Relaxed crystal structures

SiC3H9Cl (P21/m), relaxed in r2SCAN+D4:
{"group": "P2_1/m", "cell": {"a": 6.164, "b": 7.613, "c": 6.576, "beta": 91.49}, "sites": [["Si", "2e", 0.1789, 0.25, 0.3182], ["C", "2e", 0.2696, 0.25, 0.5893], ["C", "4f", 0.2605, 0.0473, 0.1836], ["H", "2e", 0.4467, 0.25, 0.6007], ["H", "4f", 0.198, 0.0453, 0.0269], ["H", "4f", 0.2114, 0.1333, 0.6672], ["H", "4f", 0.2026, 0.5699, 0.2607], ["H", "4f", 0.4373, 0.04, 0.1799], ["Cl", "2e", 0.8366, 0.25, 0.3173]]}

SiH3Cl (Cmc21), relaxed in r2SCAN+rVV10:
{"group": "Cmc2_1", "cell": {"a": 6.815, "b": 5.51, "c": 8.317}, "sites": [["Si", "4a", 0, 0.0678, 0.189], ["Cl", "4a", 0, 0.3232, 0.0045], ["H", "4a", 0, 0.8261, 0.1126], ["H", "8b", 0.1793, 0.1117, 0.2841]]}

SiCH5Cl (Cmc21), relaxed in r2SCAN+D4:
{"group": "Cmc2_1", "cell": {"a": 7.545, "b": 6.596, "c": 9.107}, "sites": [["Si", "4a", 0, 0.0376, 0.182], ["Cl", "4a", 0, 0.2488, 0.011], ["C", "4a", 0, 0.7804, 0.1019], ["H", "8b", 0.1608, 0.0833, 0.2688], ["H", "4a", 0, 0.6664, 0.1886], ["H", "8b", 0.1174, 0.7572, 0.0342]]}

SiH3Cl (P21/c), relaxed in r2SCAN+D4:
{"group": "P2_1/c", "cell": {"a": 4.378, "b": 8.242, "c": 9.492, "beta": 107.83}, "sites": [["Si", "4e", 0.0675, 0.9628, 0.2771], ["Cl", "4e", 0.3485, 0.7851, 0.4117], ["H", "4e", 0.9376, 0.065, 0.3724], ["H", "4e", 0.2802, 0.0541, 0.2118], ["H", "4e", 0.8108, 0.8781, 0.163]]}

Si2H5Cl3 (Cm), relaxed in r2SCAN+D4:
{"group": "Cm", "cell": {"a": 6.015, "b": 7.846, "c": 8.847, "beta": 106.53}, "sites": [["Si", "2a", 0.9417, 0, 0.1736], ["Si", "2a", 0.0506, 0, 0.6766], ["Cl", "2a", 0.7042, 0, 0.9546], ["Cl", "2a", 0.2637, 0, 0.1388], ["Cl", "2a", 0.2981, 0, 0.5541], ["H", "4b", 0.9104, 0.1568, 0.256], ["H", "2a", 0.821, 0, 0.5578], ["H", "4b", 0.0864, 0.1561, 0.7734]]}

Si2H5Cl3 (P1), relaxed in r2SCAN+D4:
{"group": "P1", "cell": {"a": 4.369, "b": 5.492, "c": 9.67, "alpha": 58.6, "beta": 91.93, "gamma": 107.3}, "sites": [["Si", "1a", 0.0509, 0.0556, 0.1805], ["Si", "1a", 0.9286, 1.0047, 0.7019], ["Cl", "1a", 0.3068, 0.2249, 0.9574], ["Cl", "1a", 0.7012, 0.6525, 0.2496], ["Cl", "1a", 0.6864, 0.851, 0.5599], ["H", "1a", 0.278, 1.0013, 0.3004], ["H", "1a", 0.8951, 0.273, 0.1599], ["H", "1a", 0.1998, 0.2824, 0.5925], ["H", "1a", 0.0453, 0.7638, 0.8279], ["H", "1a", 0.6933, 0.0648, 0.7758]]}

Si2H5Cl3 (P21), relaxed in r2SCAN+D4:
{"group": "P2_1", "cell": {"a": 4.342, "b": 9.886, "c": 9.24, "beta": 110.41}, "sites": [["Si", "2a", 0.0787, 0.186, 0.0147], ["Si", "2a", 0.0603, 0.4615, 0.5215], ["Cl", "2a", 0.3497, 0.0113, 0.0953], ["Cl", "2a", 0.3066, 0.2819, 0.5877], ["Cl", "2a", 0.7005, 0.4325, 0.3105], ["H", "2a", 0.7909, 0.1481, 0.8795], ["H", "2a", 0.2946, 0.2811, 0.972], ["H", "2a", 0.9827, 0.2391, 0.1419], ["H", "2a", 0.2937, 0.563, 0.5058], ["H", "2a", 0.9051, 0.4972, 0.6345]]}

Si2H5Cl3 (P-1), relaxed in r2SCAN+D4:
{"group": "P-1", "cell": {"a": 4.327, "b": 9.671, "c": 9.058, "alpha": 88.79, "beta": 90.38, "gamma": 105.28}, "sites": [["Si", "2i", 0.6242, 0.7902, 0.9787], ["Si", "2i", 0.5102, 0.752, 0.4833], ["Cl", "2i", 0.8883, 0.9156, 0.812], ["Cl", "2i", 0.3142, 0.6178, 0.8855], ["Cl", "2i", 0.234, 0.6435, 0.3131], ["H", "2i", 0.8471, 0.7413, 0.0767], ["H", "2i", 0.44, 0.8771, 0.051], ["H", "2i", 0.7641, 0.8697, 0.4168], ["H", "2i", 0.6466, 0.6488, 0.5654], ["H", "2i", 0.2957, 0.8098, 0.5757]]}
